Relaxed structures: ReTa on amorphous HfO2

The learned potential PET-MAD made the oxide and the electrode by melting and quenching. DFT then relaxed the atoms toward forces of 0.1 eV/Å.

A periodic stack of oxide and electrode (Hf42O84Re37Ta37), relaxed in r2SCAN:
200
Lattice="10.5 0 0 0 10.5 0 0 0 26.3616" pbc="T T T"
Hf 4.168 10.402 0.053
Hf 0.202 7.377 0.215
O 2.548 0.907 0.253
Hf 2.011 4.436 0.283
O 8.081 5.478 0.443
Hf 0.631 0.647 0.513
Hf 7.428 1.196 0.629
O 9.384 2.078 0.772
O 5.579 2.261 0.915
O 0.983 9.091 0.905
O 5.974 10.369 1.293
O 8.796 10.236 1.443
O 1.592 6.462 1.472
O 3.806 9.023 1.504
O 0.086 4.301 1.555
O 7.051 7.562 1.609
O 5.842 4.649 1.928
O 2.702 3.822 2.038
O 9.681 7.096 2.204
O 0.87 1.551 2.384
Hf 7.448 5.712 2.416
Hf 2.252 8.266 2.555
O 3.886 1.232 2.728
O 7.634 2.365 2.702
Hf 9.713 2.736 2.742
Hf 8.441 8.743 2.658
Hf 5.463 2.794 2.927
Hf 5.038 10.054 3.084
Hf 0.508 5.606 3.218
O 8.92 4.66 3.394
Hf 2.4 2.433 3.477
O 1.126 9.478 3.597
O 6.768 9.229 3.721
O 2.087 6.711 3.95
O 3.738 8.743 3.954
O 5.934 1.171 4.149
O 0.789 3.712 4.093
O 7.378 6.719 4.17
O 9.474 1.377 4.299
O 4.066 3.265 4.375
O 9.192 8.902 4.528
O 6.606 3.867 4.667
Hf 7.602 1.925 4.989
Hf 0.174 10.404 4.976
O 1.803 1.263 5.287
O 10.241 5.824 5.316
Hf 8.154 5.266 5.418
O 4.655 5.809 5.524
Hf 3.59 7.394 5.475
Hf 7.318 8.663 5.632
O 7.814 0.135 5.976
O 8.951 3.384 5.981
O 5.288 8.622 5.999
Hf 4.968 3.959 6.083
Hf 0.474 3.99 6.439
O 1.86 7.465 6.538
O 2.561 3.849 6.601
O 8.215 7.038 6.567
O 6.605 2.393 6.832
Hf 10.339 7.314 6.847
O 10.479 9.458 6.763
Ta 2.506 1.705 7.188
Ta 7.097 0.499 7.832
Ta 4.921 9.396 7.801
Re 4.861 1.948 8.1
Ta 8.312 3.479 8.084
Ta 2.643 7.912 8.355
Ta 7.659 6.2 8.454
Ta 2.871 4.46 8.603
Ta 0.102 10.203 8.634
Re 0.041 5.217 8.849
Re 0.509 2.378 8.997
Re 4.922 6.466 9.05
Re 2.725 0.105 9.278
Re 7.161 8.893 9.368
Re 9.845 7.464 9.639
Ta 5.997 3.877 9.762
Ta 8.539 1.245 9.971
Re 5.362 0.672 10.236
Re 3.204 2.487 10.204
Re 2.078 6.443 10.322
Re 8.852 4.248 10.715
Ta 4.476 8.413 10.66
Ta 1.433 8.918 10.835
Re 1.029 4.047 11.009
Ta 7.243 6.893 11.182
Re 9.28 9.442 11.288
Ta 0.684 1.207 11.401
Ta 4.316 5.371 11.373
Re 6.838 9.929 11.845
Ta 10.32 6.697 12.145
Re 5.207 2.274 12.223
Re 7.843 2.355 12.169
Ta 3.482 0.031 12.403
Re 6.604 4.647 12.624
Re 2.635 2.861 12.685
Re 2.752 7.777 12.893
Re 2.16 5.37 13.07
Re 10.178 3.47 13.253
Re 0.669 9.382 13.302
Ta 5.442 7.898 13.359
Re 9.021 0.766 13.757
Re 8.625 5.632 13.796
Ta 8.411 8.476 13.831
Re 4.47 4.258 14.003
Re 1.189 1.225 14.1
Ta 6.102 0.122 14.19
Re 3.943 1.714 14.698
Ta 7.014 2.832 14.888
Ta 0.694 7.099 14.963
Re 6.34 5.909 15.183
Ta 3.145 9.463 15.203
Ta 1.948 3.818 15.258
Ta 3.686 6.556 15.3
Re 10.441 9.815 15.743
Re 10.136 4.734 15.772
Ta 9.754 2.251 16.063
Re 8.758 7.357 16.208
Ta 6.059 8.36 16.216
Re 7.903 0.131 16.352
Re 2.095 1.211 16.51
Ta 4.643 3.539 16.57
Ta 5.213 0.536 16.789
Ta 7.758 4.813 17.011
Re 2.311 5.68 17.21
Ta 1.561 8.48 17.335
Ta 7.169 2.217 17.849
Re 9.081 9.075 17.884
Ta 5.07 5.858 17.973
Ta 10.458 6.25 18.135
Re 4.138 8.27 18.074
Ta 1.578 3.322 18.163
Ta 0.15 0.757 18.387
Re 9.586 3.703 18.51
Ta 3.074 0.088 18.553
O 7.053 5.97 18.694
Hf 6.976 8.009 19.595
O 6.692 2.383 19.871
O 5.043 4.883 19.942
O 4.928 7.653 19.959
O 2.212 3.444 20.11
Hf 7.11 4.403 20.114
O 0.167 6.695 20.083
O 8.914 8.76 20.072
O 3.49 1.065 20.228
Hf 0.482 8.727 20.235
O 9.052 4.213 20.415
O 10.37 0.4 20.49
O 6.788 9.92 20.468
Hf 5.458 0.981 20.687
Hf 0.445 4.716 20.843
Hf 1.634 1.501 20.928
O 7.169 6.547 21.137
Hf 3.71 4.403 21.263
Hf 3.879 8.424 21.483
O 2.078 9.431 21.461
Hf 8.583 10.358 21.633
O 2.127 5.583 21.656
O 0.525 2.933 21.894
O 4.263 2.644 22.036
O 4.664 10.101 22.13
O 7.062 4.032 22.26
O 6.769 1.039 22.409
O 10.278 9.073 22.403
Hf 6.391 5.872 22.787
O 10.266 6.048 22.761
O 9.201 1.313 22.932
O 4.429 5.427 22.877
O 5.331 7.867 23.016
O 2.056 1.075 23.058
O 2.733 7.617 23.089
O 7.839 9.094 23.071
Hf 1.581 5.85 23.649
Hf 9.339 7.662 23.599
Hf 1.594 9.532 23.606
Hf 7.567 2.494 23.713
Hf 6.062 9.957 23.686
Hf 0.413 2.223 23.822
O 2.059 3.813 23.78
Hf 3.788 2.545 24.009
O 7.726 6.471 24.118
O 9.33 3.506 24.176
O 5.662 3.253 24.286
O 4.611 0.779 24.59
O 0.674 7.855 24.561
Hf 4.116 7.393 24.671
O 0.417 0.286 24.849
O 7.242 0.715 25.019
O 3.124 9.151 25.041
O 2.749 6.101 25.382
O 5.719 8.72 25.412
O 5.517 6.028 25.542
O 0.292 5.487 25.578
O 8.949 8.024 25.694
O 0.838 2.845 25.838
O 3.715 3.605 25.844
O 7.523 3.13 25.872
Hf 7.108 7.263 25.991
Hf 9.415 3.984 26.129
Hf 5.659 4.011 26.204

A periodic stack of oxide and electrode (Hf42O84Re37Ta37), relaxed in r2SCAN:
200
Lattice="10.5 0 0 0 10.5 0 0 0 26.2524" pbc="T T T"
O 6.732 0.753 0.064
O 3.997 3.464 0.142
Hf 2.529 7.344 0.102
O 9.59 0.02 0.286
Hf 2.939 1.771 0.496
O 8.213 3.437 0.637
O 1.796 5.39 0.574
Hf 6.224 2.891 0.748
O 3.966 6.277 1.103
O 6.8 8.787 1.119
Hf 5.313 10.24 1.091
O 9.826 5.531 1.199
Hf 5.882 6.816 1.231
O 1.228 8.263 1.365
O 3.92 8.762 1.376
O 4.711 1.589 1.746
Hf 10.474 3.607 1.719
O 2.103 0.334 1.887
O 1.996 2.916 1.91
O 7.485 5.932 1.951
Hf 3.3 4.608 2.15
Hf 10.482 10.066 2.066
O 5.389 4.272 2.212
O 9.34 8.276 2.274
O 10.312 1.663 2.447
Hf 0.141 6.71 2.66
O 7.084 2.386 2.774
O 6.081 10.33 2.982
O 0.961 4.825 3.127
Hf 7.528 8.918 3.063
Hf 2.856 9.081 3.149
O 5.828 7.549 3.154
O 8.842 10.441 3.297
Hf 7.1 4.508 3.408
O 9.058 3.81 3.582
O 1.804 7.366 3.618
Hf 1.961 1.515 3.728
Hf 5.439 1.66 3.889
O 3.495 2.859 3.87
O 3.661 5.504 3.923
O 3.741 0.267 4.027
O 1.081 9.998 3.956
Hf 8.91 1.773 4.142
O 9.852 6.344 4.543
O 0.494 2.458 4.73
O 5.883 3.61 4.722
O 7.139 5.891 4.843
O 3.759 8.281 4.878
O 7.113 1.115 5.044
O 7.561 8.433 4.978
Hf 0.002 4.393 5.185
Hf 5.643 7.378 5.186
Hf 4.079 4.056 5.438
Hf 2.502 6.748 5.421
O 1.964 4.724 5.815
O 9.545 0.691 5.921
O 2.26 0.67 6.062
O 4.611 2.003 6.091
O 4.335 6.047 6.21
Hf 8.543 6.782 6.16
O 1.252 8.034 6.326
O 5.694 9.151 6.322
Hf 7.692 10.156 6.34
O 9.004 3.259 6.392
Hf 0.648 9.983 6.401
Hf 4.206 0.1 6.596
O 9.319 8.672 6.771
O 6.663 6.88 7.087
Ta 9.826 1.801 7.829
Re 9.551 4.859 7.838
Re 7.548 2.912 7.992
Ta 1.795 4.449 8.018
Re 2.194 1.533 8.149
Ta 4.747 2.811 8.091
Ta 0.314 7.315 8.074
Re 4.169 5.459 8.185
Ta 6.222 8.448 8.374
Re 6.74 0.703 8.658
Ta 6.592 5.356 8.684
Re 8.991 9.354 8.791
Ta 1.044 10.228 9.412
Ta 2.658 7.311 9.464
Ta 4.232 10.016 9.717
Ta 8.432 7.035 9.998
Re 0.971 2.637 10.08
Re 8.887 1.124 10.22
Re 0.614 5.529 10.178
Ta 8.962 3.948 10.287
Re 3.692 1.936 10.369
Ta 6.408 2.559 10.565
Ta 5.133 7.001 10.556
Re 6.736 9.538 10.747
Re 0.308 8.189 10.833
Ta 3.334 4.455 10.866
Re 6.884 5.069 11.529
Ta 2.51 9.54 11.783
Re 8.893 9.248 12.11
Ta 0.211 0.975 12.151
Re 2.167 6.62 12.216
Re 0.818 4.09 12.372
Ta 9.561 6.192 12.417
Ta 4.955 0.581 12.635
Re 7.527 1.024 12.599
Re 2.56 2.187 12.603
Ta 7.013 7.567 12.688
Re 4.689 8.589 12.73
Ta 5.225 3.336 12.93
Ta 8.825 3.23 13.097
Re 4.761 5.962 13.207
Re 0.56 8.477 13.438
Re 7.351 5.184 14.114
Ta 2.808 4.611 14.211
Re 2.072 0.105 14.273
Ta 9.331 0.263 14.559
Re 2.974 7.558 14.576
Re 6.973 9.523 14.647
Re 9.016 7.674 14.758
Re 6.574 1.982 14.855
Re 3.777 2.122 14.948
Ta 0.87 2.538 14.866
Ta 10.41 5.364 14.902
Re 5.674 7.304 15.33
Ta 4.517 10.084 15.499
Re 5.263 4.468 15.598
Re 8.818 2.929 15.847
Ta 1.214 8.923 16.094
Re 2.141 6.089 16.502
Ta 7.869 5.944 16.561
Re 9.02 9.112 16.803
Ta 7.178 0.526 16.97
Re 10.237 0.826 17.008
Re 2.71 3.658 16.987
Re 3.99 8.055 17.091
Ta 2.304 1.007 17.294
Ta 4.848 2.1 17.364
Ta 6.949 3.608 17.429
Ta 0.16 3.88 17.421
Ta 10.342 6.871 17.606
Ta 4.984 5.697 17.913
Ta 6.743 8.229 17.895
Re 5.067 10.001 18.346
Ta 8.905 2.147 18.757
O 2.351 0.74 19.38
O 7.588 3.693 19.476
Hf 8.02 5.8 19.504
O 10.162 6.522 19.506
O 5.716 5.392 19.846
O 7.267 7.713 19.791
Hf 1.034 2.235 19.886
O 1.537 4.119 20.386
O 5.016 9.96 20.363
O 9.641 1.888 20.653
O 4.181 2.507 20.726
Hf 5.852 3.619 20.757
Hf 3.505 0.574 21.07
Hf 0.599 5.827 21.2
Hf 6.7 9.059 21.24
O 9.02 5.358 21.355
O 8.717 9.88 21.446
O 1.924 1.869 21.815
O 2.659 5.924 21.83
O 7.385 3.035 22.017
Hf 2.803 3.758 22.051
Hf 8.428 1.247 22.216
O 0.561 7.569 22.207
O 2.732 9.399 22.184
O 6.54 0.436 22.308
O 5.163 7.974 22.328
O 4.808 4.2 22.472
O 7.794 7.88 22.604
O 0.561 4.54 22.827
Hf 9.713 8.786 22.913
Hf 8.718 4.36 23.014
Hf 3.152 7.488 22.975
O 4.088 0.919 23.138
O 9.427 2.502 23.553
O 0.385 10.416 23.576
O 7.028 5.261 23.743
Hf 6.361 7.215 23.843
Hf 2.522 10.444 23.974
O 2.809 3.892 24.103
O 8.33 0.315 24.199
Hf 5.827 0.72 24.24
O 4.501 6.428 24.358
Hf 4.862 4.363 24.541
O 1.837 6.592 24.548
O 9.536 5.207 24.719
O 6.213 9.211 24.676
O 5.989 2.662 24.8
O 9.394 8.303 24.794
O 2.945 8.716 24.781
Hf 1.072 4.779 24.862
Hf 10.137 1.286 25.003
O 1.641 1.118 25.366
O 4.154 0.471 25.653
Hf 8.022 9.33 25.705
O 7.211 7.134 25.761
O 0.297 3.106 25.99
O 6.133 4.903 26.174
Hf 8.215 5.345 26.217

A periodic stack of oxide and electrode (Hf42O84Re37Ta37), relaxed in r2SCAN:
200
Lattice="10.5 0 0 0 10.5 0 0 0 25.9419" pbc="T T T"
O 5.395 3.834 0.002
O 4.576 9.578 0.014
Hf 0.847 4.182 0.052
O 0.538 9.146 0.287
Hf 1.053 0.59 0.374
O 9.186 0.647 0.486
O 7.201 9.227 0.483
Hf 7.669 3.953 0.644
Hf 4.652 5.872 0.555
O 2.912 7.538 0.551
O 6.824 5.725 0.869
O 9.126 7.634 0.939
Hf 3.736 2.951 1.115
O 5.311 1.341 1.198
Hf 0.831 7.498 1.452
O 9.684 3.705 1.641
O 5.262 7.486 1.647
O 1.799 3.579 1.784
O 2.379 10.241 1.798
Hf 7.298 7.491 1.88
Hf 3.983 9.049 1.989
O 4.219 4.752 2.096
O 7.303 2.804 2.221
O 0.553 1.15 2.259
Hf 9.102 1.566 2.423
O 0.429 6.129 2.908
O 7.6 0.385 2.998
O 10.486 8.632 3.035
O 3.984 2.433 3.106
Hf 5.877 1.551 3.209
O 2.596 8.126 3.196
Hf 0.556 4.111 3.409
O 7.513 6.06 3.467
O 4.747 10.206 3.488
O 6.807 8.509 3.597
Hf 1.243 10.095 3.615
O 9.22 2.903 4.004
Hf 4.179 4.29 4.045
O 9.827 0.418 4.303
O 2.319 5.016 4.259
O 4.724 6.159 4.387
O 6.05 3.343 4.454
Hf 7.889 4.432 4.548
Hf 10.195 7.141 4.697
O 1.08 2.677 4.793
Hf 7.897 9.881 4.803
O 9.783 5.132 4.935
Hf 2.769 6.95 4.931
O 2.646 0.343 5.051
O 6.264 0.882 5.186
Hf 6.307 7.201 5.166
O 8.565 7.997 5.275
O 1.151 8.617 5.302
O 4.253 8.171 5.594
Hf 4.585 10.154 5.591
Hf 9.729 1.952 5.793
O 6.933 5.407 6.002
O 3.961 3.669 6.054
Hf 2.503 2.099 6.168
O 6.442 9.091 6.222
O 7.988 2.944 6.299
O 8.778 0.238 6.469
Hf 5.858 2.684 6.642
O 4.37 1.277 6.854
O 0.735 1.974 7.155
Ta 1.223 8.41 7.34
Re 0.889 5.945 7.353
Re 3.688 7.4 7.668
Ta 3.595 4.658 7.905
Ta 6.418 5.735 7.937
Ta 6.284 8.496 8.198
Ta 8.69 0.175 8.428
Re 9.314 7.37 8.443
Re 8.039 2.831 8.459
Re 1.272 0.484 8.585
Ta 1.184 3.436 8.706
Re 3.553 2.006 8.826
Re 6.138 0.542 9.107
Ta 9.344 4.998 9.279
Ta 3.248 9.362 9.553
Ta 1.724 6.477 9.735
Ta 5.914 3.72 9.784
Re 0.203 9.142 9.774
Re 4.558 6.461 9.852
Re 9.818 2.052 9.993
Re 7.257 6.498 10.287
Re 7.932 8.979 10.34
Ta 4.573 1.236 10.998
Ta 7.577 1.453 11.04
Ta 3.265 4.064 10.983
Ta 1.665 1.095 11.053
Ta 5.517 8.649 11.187
Re 0.514 4.078 11.338
Ta 9.832 6.915 11.408
Ta 8.124 4.316 11.868
Re 1.39 8.612 12.021
Re 9.608 9.931 12.046
Re 5.731 5.651 12.197
Ta 3.547 7.12 12.301
Re 3.347 10.138 12.647
Ta 9.971 2.047 12.767
Ta 5.516 2.942 12.844
Re 1.472 5.816 12.833
Ta 6.501 10.49 12.973
Ta 7.694 7.586 13.109
Ta 2.228 2.447 13.465
Re 0.921 0.084 14.01
Re 3.748 4.579 13.994
Re 10.409 7.784 14.034
Re 5.032 8.75 14.038
Ta 9.848 4.794 14.098
Ta 7.797 2.507 14.345
Re 8.703 10.404 14.334
Re 6.915 5.098 14.402
Re 2.362 8.666 14.851
Re 4.809 6.513 15.143
Re 3.481 0.648 15.32
Re 2.008 6.11 15.291
Re 6.058 0.669 15.462
Re 7.149 8.756 15.643
Re 10.15 2.055 15.661
Re 8.823 6.8 15.701
Re 2.827 3.18 16.031
Ta 5.564 3.363 15.972
Re 10.044 9.505 16.22
Re 8.36 4.117 16.423
Ta 4.309 8.883 16.574
Ta 0.656 4.362 16.752
Ta 1.444 0.623 16.954
Ta 6.524 6.301 17.136
Ta 7.908 1.147 17.158
Ta 0.733 7.444 17.161
Ta 3.731 5.196 17.286
Ta 4.578 1.511 17.755
Re 6.186 9.686 17.981
Ta 8.482 8.434 18.103
Re 9.112 5.818 18.335
Ta 6.825 3.645 18.448
Ta 9.718 3.323 18.8
O 1.759 7.819 18.875
O 1.441 0.348 18.973
O 3.335 5.494 19.273
O 4.735 0.034 19.352
O 3.643 2.304 19.553
Hf 1.375 5.973 19.743
Hf 0.499 9.191 19.785
O 8.848 8.925 20.028
Hf 5.142 5.892 20.11
O 0.564 2.656 20.243
O 9.996 5.002 20.221
O 5.933 3.854 20.34
O 4.937 7.842 20.311
Hf 2.17 1.422 20.533
Hf 5.481 1.772 20.549
Hf 8.914 6.907 20.862
O 0.411 7.529 21.133
O 7.017 5.99 21.248
Hf 4.435 9.442 21.232
O 2.26 9.657 21.177
O 6.328 10.459 21.279
O 1.92 5.069 21.56
O 10.22 10.153 21.641
Hf 7.641 4.008 21.664
O 3.907 1.037 21.792
Hf 8.121 9.964 21.917
Hf 0.374 3.819 22.014
O 4.505 5.812 22.09
O 7.684 8.134 22.179
O 6.558 2.402 22.257
O 1.6 2.139 22.465
O 9.28 5.398 22.487
O 9.162 2.739 22.648
Hf 0.921 9.113 22.951
Hf 6.216 6.819 23.057
O 4.952 8.604 23.059
O 6.726 4.729 23.409
Hf 2.922 5.39 23.392
O 3.849 3.445 23.487
O 2.204 7.39 23.5
Hf 3.084 1.512 23.691
O 1.011 4.553 23.862
O 9.98 8.06 23.918
Hf 5.746 3.109 24.016
O 2.509 10.009 23.99
O 7.931 10.459 23.971
O 5.057 1.159 24.225
O 10.489 0.088 24.28
Hf 9.194 1.74 24.409
Hf 9.402 6.12 24.378
O 4.636 6.521 24.541
O 7.637 6.973 24.497
Hf 3.592 8.37 24.646
O 9.079 4.266 25.164
O 7.331 2.26 25.258
O 0.345 2.331 25.358
Hf 9.081 9.189 25.481
Hf 6.175 0.307 25.677
O 2.758 1.716 25.73
O 2.919 4.724 25.674
O 0.389 6.134 25.926

A periodic stack of oxide and electrode (Hf42O84Re37Ta37), relaxed in r2SCAN:
200
Lattice="10.5 0 0 0 10.5 0 0 0 26.3745" pbc="T T T"
Hf 9.203 9.02 0.042
O 7.357 8.397 0.418
O 4.979 10.223 0.464
O 2.64 7.675 0.675
O 2.131 2.873 0.925
O 0.191 5.045 0.941
O 0.014 7.739 0.925
O 2.385 0.025 0.953
O 4.797 2.631 0.951
O 7.706 5.544 1.135
O 7.102 0.685 1.488
O 3.522 5.046 1.607
O 5.295 7.347 1.579
O 8.956 3.253 1.67
O 0.252 1.502 1.85
Hf 6.128 9.244 1.909
O 9.234 9.586 2.046
Hf 0.626 3.542 2.126
Hf 8.825 1.207 2.448
Hf 3.399 6.847 2.386
Hf 4.268 3.448 2.784
O 6.012 4.287 2.834
Hf 2.7 0.056 2.922
Hf 10.264 7.962 2.933
O 4.207 9.176 3.034
Hf 7.902 4.594 3.094
O 1.455 6.532 3.345
O 1.291 9.171 3.39
O 3.854 1.581 3.466
O 2.144 3.764 3.598
O 8.969 6.459 3.561
O 6.889 9.058 3.789
O 8.002 2.588 3.867
O 10.055 4.011 3.942
O 4.403 6.691 4.179
O 9.315 0.528 4.322
O 1.704 0.9 4.565
Hf 1.143 5.17 4.82
O 4.415 3.647 4.864
O 9.73 8.543 4.904
O 7.096 5.411 5.019
Hf 4.683 8.593 5.104
Hf 9.427 2.368 5.358
Hf 2.749 2.477 5.363
Hf 7.879 9.947 5.397
Hf 0.949 9.703 5.47
Hf 5.104 5.358 5.644
Hf 8.512 6.737 5.579
O 2.879 9.059 5.561
O 5.823 10.131 5.8
O 2.771 5.394 5.945
O 0.824 3.174 5.955
O 10.252 5.923 6.117
O 7.848 1.226 6.45
O 5.446 7.309 6.508
O 0.136 0.696 6.641
O 3.79 1.414 6.674
O 8.034 8.386 6.686
O 6.244 3.073 7.113
Hf 5.674 1.066 7.237
Re 3.165 4.951 7.871
Ta 9.907 4.969 7.931
Ta 0.418 2.235 7.982
Ta 8.063 2.739 8.128
Re 3.23 2.474 8.409
Re 0.569 9.995 8.386
Ta 5.972 7.334 8.542
Ta 8.973 8.432 8.555
Ta 5.479 4.03 8.688
Ta 1.452 7.426 8.791
Re 7.795 5.405 9.301
Re 6.604 9.825 9.351
Re 2.926 9.471 9.513
Re 3.832 6.476 9.731
Ta 1.544 4.489 9.769
Re 9.086 0.288 10.046
Ta 4.702 1.181 10.299
Re 10.088 6.21 10.301
Ta 1.675 1.561 10.373
Ta 9.653 3.156 10.375
Re 6.877 2.948 10.648
Ta 0.303 8.973 10.926
Ta 3.766 4.015 11.2
Ta 7.835 7.823 11.153
Ta 4.857 8.568 11.173
Re 6.05 5.778 11.272
Re 6.933 0.288 11.634
Ta 2.201 6.772 11.849
Re 2.585 9.955 11.965
Re 8.39 4.828 12.154
Ta 0.771 4.09 12.473
Re 0.349 1.025 12.615
Re 8.553 2.012 12.614
Re 2.84 2.169 12.796
Re 9.881 6.86 12.755
Ta 5.695 3.394 12.989
Re 8.884 9.551 12.957
Ta 4.711 0.343 13.136
Re 4.537 6.145 13.284
Re 6.291 8.577 13.381
Re 0.904 8.905 13.65
Re 7.314 6.119 14.016
Ta 3.453 8.365 14.201
Re 7.069 0.698 14.28
Ta 3.067 4.161 14.523
Re 1.571 6.406 14.553
Ta 2.295 0.433 14.797
Re 0.689 2.545 14.841
Ta 7.675 3.411 14.844
Ta 9.926 4.998 14.96
Ta 9.752 0.21 15.163
Re 9.688 7.71 15.242
Re 7.618 8.862 15.517
Ta 5.179 2.256 15.699
Re 5.511 4.829 15.72
Re 5.551 7.382 15.682
Ta 5.157 10.118 15.849
Re 1.312 8.964 16.443
Re 3.221 6.295 16.453
Re 9.18 2.945 16.793
Re 1.447 4.022 16.833
Ta 7.928 6.05 16.88
Ta 7.675 0.803 17.049
Re 2.946 1.654 16.957
Ta 0.57 6.676 17.408
Ta 0.507 1.102 17.526
Ta 3.656 8.733 17.587
Ta 3.852 3.897 17.84
Ta 9.146 9.004 17.829
Re 6.413 8.791 17.9
Ta 6.833 3.51 18.03
Ta 5.271 6.356 18.189
Re 5.448 1.082 18.274
Ta 10.092 4.231 18.641
O 0.867 7.02 19.353
Hf 1.234 9.057 19.39
O 1.043 0.696 19.62
O 3.239 9.193 19.601
Hf 2.98 1.554 19.653
O 3.376 3.51 19.842
O 9.593 9.337 19.877
O 7.295 3.725 20.166
O 5.316 5.761 20.164
Hf 7.394 6.101 20.178
O 9.392 5.434 20.3
O 4.71 0.735 20.361
O 0.028 3.108 20.392
Hf 5.194 9.212 20.405
Hf 6.514 1.812 20.809
O 6.953 7.989 20.819
O 8.55 1.507 20.886
Hf 0.616 6.557 21.236
Hf 10.47 1.225 21.316
Hf 3.905 4.77 21.437
O 2.471 6.043 21.527
O 1.317 8.56 21.549
Hf 8.943 3.789 21.595
Hf 8.401 9.239 21.59
O 6.561 10.316 21.854
O 9.475 7.566 21.979
O 2.201 0.753 22.133
O 5.061 2.735 22.068
O 7.692 5.372 22.31
O 4.336 8.763 22.285
O 10.416 5.112 22.585
O 2.548 3.579 22.662
O 9.44 0.068 22.828
O 10.226 2.515 22.908
O 7.651 2.849 23.047
O 4.991 5.285 22.997
Hf 2.473 9.286 22.977
Hf 3.576 1.913 23.238
O 7.561 8.254 23.515
Hf 8.836 6.598 23.621
Hf 5.869 9.331 23.719
Hf 6.242 4.197 23.912
Hf 0.949 3.935 23.988
O 4.122 10.497 24.133
Hf 8.778 1.535 24.264
O 2.268 7.911 24.485
O 6.976 0.377 24.679
O 4.919 2.684 24.735
O 2.334 2.425 24.861
O 10.097 5.407 24.923
O 7.527 5.588 24.926
O 9.957 7.878 24.892
O 1.764 10.294 24.918
O 2.156 5.085 25.232
O 5.143 8.098 25.177
O 10.256 2.814 25.379
O 7.575 2.804 25.679
O 5.165 5.045 25.71
O 9.674 0.384 25.84
Hf 1.058 6.778 25.796
Hf 3.322 9.268 25.906
Hf 3.564 3.814 26.078
Hf 1.138 1.264 26.2
Hf 6.038 1.457 26.251
Hf 8.889 4.405 26.327
Hf 6.208 6.62 26.317
